Relaxed structures: Pnma Cs2S(100) on Pnma CaTiO3(010)

1 cell of Cs2S(100) on 2 of CaTiO3(010), with [010] along [100]; the film is strained by +3.0% and +1.7% in the plane and −2.7% along its normal. The learned potential PET-MAD placed the film on the substrate, for up to three pairs of terminations. DFT then relaxed up to 6 Å on each side of the interface, with the rest of the substrate held and the rest of the film rigid, and the same atoms of each slab alone.

The interface (20 Ca, 20 Cs, 60 O, 10 S and 20 Ti atoms), relaxed in r2SCAN+rVV10:
130
Lattice="0 5.4441 0 -10.725 0 0 0 0 51.84" pbc="T T F"
O -7.698 2.587 6.589
O -2.336 2.587 6.589
O -5.704 5.307 6.588
O -0.342 5.307 6.588
Ca -7.951 0.259 6.798
Ca -2.589 0.259 6.798
Ca -5.448 2.984 6.798
Ca -0.086 2.984 6.798
O -9.629 1.595 8.205
O -4.266 1.595 8.205
O -9.137 4.319 8.204
O -3.775 4.319 8.204
Ti -10.722 0.055 8.44
Ti -5.36 0.055 8.44
Ti -8.043 2.776 8.439
Ti -2.681 2.776 8.439
O -6.95 1.091 8.753
O -1.587 1.091 8.753
O -6.455 3.814 8.752
O -1.092 3.814 8.752
O -10.329 0.098 10.399
O -4.966 0.098 10.399
Ca -5.388 2.506 10.425
Ca -0.026 2.506 10.425
O -8.439 2.821 10.4
O -3.077 2.821 10.4
Ca -8.017 5.226 10.425
Ca -2.654 5.226 10.425
O -6.922 1.143 11.983
O -1.559 1.143 11.983
O -6.485 3.865 11.983
O -1.122 3.865 11.983
Ti -5.363 0 12.287
Ti 0 0 12.287
Ti -8.044 2.722 12.287
Ti -2.681 2.722 12.287
O -9.603 1.579 12.591
O -4.24 1.579 12.591
O -9.166 4.302 12.591
O -3.803 4.302 12.591
Ca -8.088 0.225 14.192
Ca -2.725 0.225 14.192
O -7.636 2.623 14.192
O -2.273 2.623 14.192
Ca -10.681 2.947 14.192
Ca -5.319 2.947 14.192
O -5.771 5.345 14.192
O -0.408 5.345 14.192
O -9.603 1.579 15.793
O -4.24 1.579 15.793
O -9.166 4.302 15.793
O -3.803 4.302 15.793
Ti -5.363 0 16.097
Ti 0 0 16.097
Ti -8.044 2.722 16.097
Ti -2.681 2.722 16.097
O -6.922 1.143 16.401
O -1.559 1.143 16.401
O -6.485 3.865 16.401
O -1.122 3.865 16.401
O -10.317 0.099 18.002
O -4.954 0.099 18.002
Ca -5.406 2.497 18.002
Ca -0.044 2.497 18.002
O -8.452 2.821 18.002
O -3.089 2.821 18.002
Ca -8 5.219 18.002
Ca -2.637 5.219 18.002
O -6.933 1.167 19.562
O -1.528 1.172 19.582
O -6.506 3.917 19.557
O -1.121 3.886 19.589
Ti -8.059 2.659 19.851
Ti -5.335 5.388 19.861
Ti -0.004 5.371 19.857
Ti -2.682 2.654 19.975
O -4.267 1.593 20.192
O -9.178 4.309 20.213
O -3.82 4.337 20.24
O -9.581 1.591 20.261
Ca -8.13 0.163 21.836
O -7.476 2.643 21.755
O -2.366 2.631 21.818
O -5.798 5.381 21.832
O -0.47 5.356 21.793
Ca -0.064 2.841 21.942
Ca -5.126 2.918 21.933
Ca -2.786 0.201 22.02
O -9.46 1.422 23.373
O -9.274 4.115 23.383
Ti -0.078 0.057 23.547
O -4.158 1.434 23.518
Ti -7.916 2.787 23.475
O -3.92 4.181 23.52
Ti -5.478 0.09 23.616
O -1.398 1.234 24.003
O -6.571 3.919 24.022
O -1.195 3.953 24.035
O -6.869 1.215 24.055
Ti -2.715 2.837 24.062
Cs -10.19 2.695 26.011
S -3.111 2.74 26.422
Cs -6.457 2.633 26.649
Cs -1.559 5.442 27.332
S -8.773 5.381 27.695
Cs -5.849 5.373 29.177
Cs -9.659 2.662 29.651
Cs -3.014 2.67 30.223
S -6.512 2.663 31.123
S -1.149 5.384 31.298
Cs -8.488 5.385 32.012
Cs -4.185 5.392 33.082
Cs -0.442 2.67 33.463
Cs -6.864 2.683 34.532
S -3.478 2.678 35.244
S -8.84 5.402 35.422
Cs -1.502 5.403 36.13
Cs -5.805 5.391 37.198
Cs -9.55 2.672 37.584
Cs -3.126 2.661 38.653
S -6.512 2.663 39.362
S -1.149 5.384 39.537
Cs -8.501 5.387 40.154
Cs -4.093 5.383 41.408
Cs -0.399 2.663 41.88
Cs -7.008 2.664 42.754
S -8.8 5.386 43.544
S -3.504 2.667 43.821
Cs -1.179 5.389 44.819
Cs -5.495 5.381 45.175

The strained slab of Pnma Cs2S(100) alone (20 Cs and 10 S atoms), relaxed in r2SCAN+rVV10:
30
Lattice="0 5.4441 0 -10.725 0 0 0 0 33.6" pbc="T T F"
Cs -0.203 2.668 7.025
Cs -6.616 2.666 7.425
S -8.936 5.39 8.315
S -3.46 2.669 8.583
Cs -1.69 5.39 9.386
Cs -5.803 5.39 10.279
Cs -9.511 2.67 10.755
Cs -3.172 2.669 11.964
S -6.551 2.668 12.593
S -1.187 5.389 12.768
Cs -8.527 5.39 13.482
Cs -4.224 5.397 14.552
Cs -0.48 2.675 14.933
Cs -6.902 2.688 16.002
S -3.517 2.683 16.714
S -8.879 5.407 16.892
Cs -1.541 5.408 17.599
Cs -5.844 5.396 18.668
Cs -9.588 2.677 19.054
Cs -3.165 2.666 20.123
S -6.551 2.668 20.832
S -1.187 5.389 21.007
Cs -8.54 5.392 21.624
Cs -4.132 5.388 22.878
Cs -0.438 2.668 23.349
Cs -7.047 2.669 24.224
S -8.838 5.391 25.014
S -3.543 2.672 25.291
Cs -1.218 5.394 26.289
Cs -5.534 5.386 26.645

The interface (20 Ca, 20 Cs, 60 O, 10 S and 20 Ti atoms), relaxed in r2SCAN+rVV10:
130
Lattice="0 5.4441 0 -10.725 0 0 0 0 53.76" pbc="T T F"
O -7.698 2.587 6.878
O -2.336 2.587 6.878
O -5.704 5.307 6.878
O -0.342 5.307 6.878
Ca -7.951 0.259 7.088
Ca -2.589 0.259 7.088
Ca -5.448 2.984 7.088
Ca -0.086 2.984 7.088
O -9.629 1.595 8.495
O -4.266 1.595 8.495
O -9.137 4.319 8.494
O -3.775 4.319 8.494
Ti -10.722 0.055 8.73
Ti -5.36 0.055 8.73
Ti -8.043 2.776 8.729
Ti -2.681 2.776 8.729
O -6.95 1.091 9.043
O -1.587 1.091 9.043
O -6.455 3.814 9.042
O -1.092 3.814 9.042
O -10.329 0.098 10.689
O -4.966 0.098 10.689
Ca -5.388 2.506 10.715
Ca -0.026 2.506 10.715
O -8.439 2.821 10.69
O -3.077 2.821 10.69
Ca -8.017 5.226 10.715
Ca -2.654 5.226 10.715
O -6.922 1.143 12.273
O -1.559 1.143 12.273
O -6.485 3.865 12.273
O -1.122 3.865 12.273
Ti -5.363 0 12.576
Ti 0 0 12.576
Ti -8.044 2.722 12.576
Ti -2.681 2.722 12.576
O -9.603 1.579 12.88
O -4.24 1.579 12.88
O -9.166 4.302 12.88
O -3.803 4.302 12.88
Ca -8.088 0.225 14.482
Ca -2.725 0.225 14.482
O -7.636 2.623 14.482
O -2.273 2.623 14.482
Ca -10.681 2.947 14.482
Ca -5.319 2.947 14.482
O -5.771 5.345 14.482
O -0.408 5.345 14.482
O -9.603 1.579 16.082
O -4.24 1.579 16.082
O -9.166 4.302 16.082
O -3.803 4.302 16.082
Ti -5.363 0 16.387
Ti 0 0 16.387
Ti -8.044 2.722 16.387
Ti -2.681 2.722 16.387
O -6.922 1.143 16.691
O -1.559 1.143 16.691
O -6.485 3.865 16.691
O -1.122 3.865 16.691
O -10.317 0.099 18.291
O -4.954 0.099 18.291
Ca -5.406 2.497 18.291
Ca -0.044 2.497 18.291
O -8.452 2.821 18.291
O -3.089 2.821 18.291
Ca -8 5.219 18.291
Ca -2.637 5.219 18.291
O -6.909 1.172 19.874
O -1.547 1.173 19.864
O -6.498 3.892 19.875
O -1.136 3.897 19.866
Ti -2.691 2.667 20.15
Ti -8.057 2.666 20.155
Ti -10.713 5.392 20.154
Ti -5.349 5.389 20.155
O -9.591 1.583 20.517
O -4.226 1.579 20.523
O -9.18 4.303 20.524
O -3.819 4.302 20.521
O -7.613 2.635 22.111
O -2.227 2.647 22.087
O -5.809 5.358 22.107
O -0.439 5.376 22.101
Ca -8.143 0.178 22.21
Ca -2.778 0.18 22.206
Ca -10.619 2.911 22.205
Ca -5.277 2.898 22.196
O -9.503 1.428 23.743
O -4.152 1.436 23.723
O -3.911 4.14 23.734
O -9.258 4.163 23.742
Ti -5.441 0.071 23.89
Ti -0.117 0.089 23.896
Ti -7.977 2.795 23.898
Ti -2.558 2.806 23.87
O -6.846 1.183 24.322
O -1.515 1.189 24.268
O -6.566 3.906 24.311
O -1.174 3.908 24.26
Cs -5.128 2.628 26.585
Cs -8.006 5.343 26.911
S -4.246 5.335 28.208
S -9.14 2.609 28.404
Cs -1.821 2.604 28.617
Cs -6.254 2.604 30.182
Cs -9.994 5.329 30.439
Cs -3.606 5.327 31.513
S -7.019 5.327 32.267
S -1.656 2.604 32.442
Cs -8.995 2.606 33.156
Cs -4.692 2.613 34.226
Cs -0.949 5.335 34.607
Cs -7.371 5.348 35.676
S -3.985 5.343 36.388
S -9.347 2.623 36.566
Cs -2.009 2.624 37.273
Cs -6.312 2.612 38.342
Cs -10.057 5.337 38.728
Cs -3.634 5.326 39.797
S -7.019 5.327 40.506
S -1.656 2.604 40.681
Cs -9.017 2.608 41.469
Cs -4.71 2.605 42.322
Cs -0.865 5.327 42.784
Cs -7.164 5.331 44.053
S -3.819 5.321 44.336
S -9.558 2.602 44.897
Cs -2.491 2.599 45.652
Cs -10.044 5.317 46.727

The strained slab of Pnma Cs2S(100) alone (20 Cs and 10 S atoms), relaxed in r2SCAN+rVV10:
30
Lattice="0 5.4441 0 -10.725 0 0 0 0 33.6" pbc="T T F"
Cs -4.863 2.613 6.635
Cs -7.902 5.332 7.614
S -4.303 5.334 8.364
S -9.268 2.609 8.843
Cs -1.902 2.608 9.231
Cs -6.33 2.605 10.493
Cs -10.127 5.33 10.912
Cs -3.715 5.328 11.811
S -7.085 5.327 12.58
S -1.722 2.604 12.755
Cs -9.061 2.606 13.469
Cs -4.758 2.612 14.539
Cs -1.015 5.335 14.92
Cs -7.437 5.347 15.989
S -4.051 5.343 16.701
S -9.413 2.623 16.879
Cs -2.075 2.624 17.587
Cs -6.378 2.612 18.655
Cs -10.123 5.337 19.041
Cs -3.7 5.325 20.11
S -7.085 5.327 20.819
S -1.722 2.604 20.994
Cs -9.083 2.607 21.783
Cs -4.776 2.604 22.636
Cs -0.931 5.327 23.097
Cs -7.23 5.33 24.366
S -3.885 5.32 24.649
S -9.624 2.602 25.21
Cs -2.558 2.599 25.965
Cs -10.111 5.317 27.041

The interface (20 Ca, 20 Cs, 60 O, 10 S and 20 Ti atoms), relaxed in r2SCAN+rVV10:
130
Lattice="0 5.4441 0 -10.725 0 0 0 0 53.76" pbc="T T F"
O -6.876 1.16 7.42
O -1.513 1.16 7.42
O -6.528 3.883 7.417
O -1.165 3.883 7.417
Ti -5.463 0.09 7.776
Ti -0.1 0.09 7.776
Ti -7.942 2.813 7.776
Ti -2.58 2.813 7.776
O -9.52 1.425 7.941
O -4.157 1.425 7.941
O -9.246 4.148 7.943
O -3.883 4.148 7.943
Ca -8.133 0.178 9.444
Ca -2.771 0.178 9.444
Ca -10.633 2.899 9.445
Ca -5.271 2.899 9.445
O -7.61 2.633 9.581
O -2.247 2.633 9.581
O -5.794 5.353 9.581
O -0.431 5.353 9.581
O -9.594 1.59 11.157
O -4.232 1.59 11.157
O -9.172 4.312 11.158
O -3.81 4.312 11.158
Ti -8.056 2.653 11.496
Ti -2.694 2.653 11.496
Ti -10.712 5.375 11.498
Ti -5.349 5.375 11.498
O -6.912 1.172 11.8
O -1.549 1.172 11.8
O -6.492 3.894 11.8
O -1.13 3.894 11.8
O -10.317 0.099 13.367
O -4.954 0.099 13.367
Ca -5.406 2.497 13.367
Ca -0.044 2.497 13.367
O -8.452 2.821 13.367
O -3.089 2.821 13.367
Ca -8 5.219 13.367
Ca -2.637 5.219 13.367
O -6.922 1.143 14.968
O -1.559 1.143 14.968
O -6.485 3.865 14.968
O -1.122 3.865 14.968
Ti -5.363 0 15.272
Ti 0 0 15.272
Ti -8.044 2.722 15.272
Ti -2.681 2.722 15.272
O -9.603 1.579 15.576
O -4.24 1.579 15.576
O -9.166 4.302 15.576
O -3.803 4.302 15.576
Ca -8.088 0.225 17.177
Ca -2.725 0.225 17.177
O -7.636 2.623 17.177
O -2.273 2.623 17.177
Ca -10.681 2.947 17.177
Ca -5.319 2.947 17.177
O -5.771 5.345 17.177
O -0.408 5.345 17.177
O -9.603 1.579 18.778
O -4.24 1.579 18.778
O -9.166 4.302 18.778
O -3.803 4.302 18.778
Ti -5.363 0 19.082
Ti 0 0 19.082
Ti -8.044 2.722 19.082
Ti -2.681 2.722 19.082
O -6.922 1.143 19.386
O -1.559 1.143 19.386
O -6.485 3.865 19.386
O -1.122 3.865 19.386
Ca -5.397 2.503 20.945
Ca -0.025 2.504 20.926
Ca -8.025 5.215 20.927
Ca -2.645 5.21 20.942
O -10.33 0.103 20.97
O -4.946 0.095 20.994
O -8.435 2.812 20.971
O -3.099 2.833 20.982
O -6.937 1.088 22.556
O -1.599 1.112 22.587
O -6.466 3.825 22.637
O -1.096 3.824 22.557
Ti -5.326 0.074 22.928
Ti -0.081 0.073 22.899
Ti -8.029 2.753 22.915
Ti -2.671 2.791 22.961
O -9.18 4.263 23.147
O -9.62 1.555 23.164
O -4.274 1.627 23.222
O -3.767 4.348 23.242
Ca -7.979 0.199 24.424
Ca -0.029 3.044 24.499
Ca -5.434 3.04 24.601
Ca -2.732 0.333 24.848
O -7.668 2.507 24.774
O -2.23 2.606 24.764
O -5.764 5.332 24.789
O -0.401 5.301 24.772
Cs -10.551 0.872 27.233
Cs -6.647 0.962 27.478
S -3.348 0.682 27.821
S -8.882 3.717 28.519
Cs -1.768 3.485 28.854
Cs -5.871 3.684 30.087
Cs -9.604 0.954 30.738
Cs -3.102 0.888 31.431
S -6.501 0.92 32.254
S -1.137 3.641 32.429
Cs -8.476 3.643 33.142
Cs -4.173 3.65 34.213
Cs -0.43 0.928 34.593
Cs -6.852 0.941 35.663
S -3.466 0.936 36.375
S -8.828 3.66 36.552
Cs -1.49 3.661 37.26
Cs -5.793 3.649 38.328
Cs -9.538 0.93 38.715
Cs -3.115 0.919 39.783
S -6.501 0.92 40.492
S -1.137 3.641 40.668
Cs -8.489 3.645 41.285
Cs -4.081 3.641 42.539
Cs -0.387 0.921 43.01
Cs -6.997 0.921 43.885
S -8.788 3.643 44.674
S -3.492 0.924 44.951
Cs -1.168 3.647 45.949
Cs -5.483 3.639 46.306
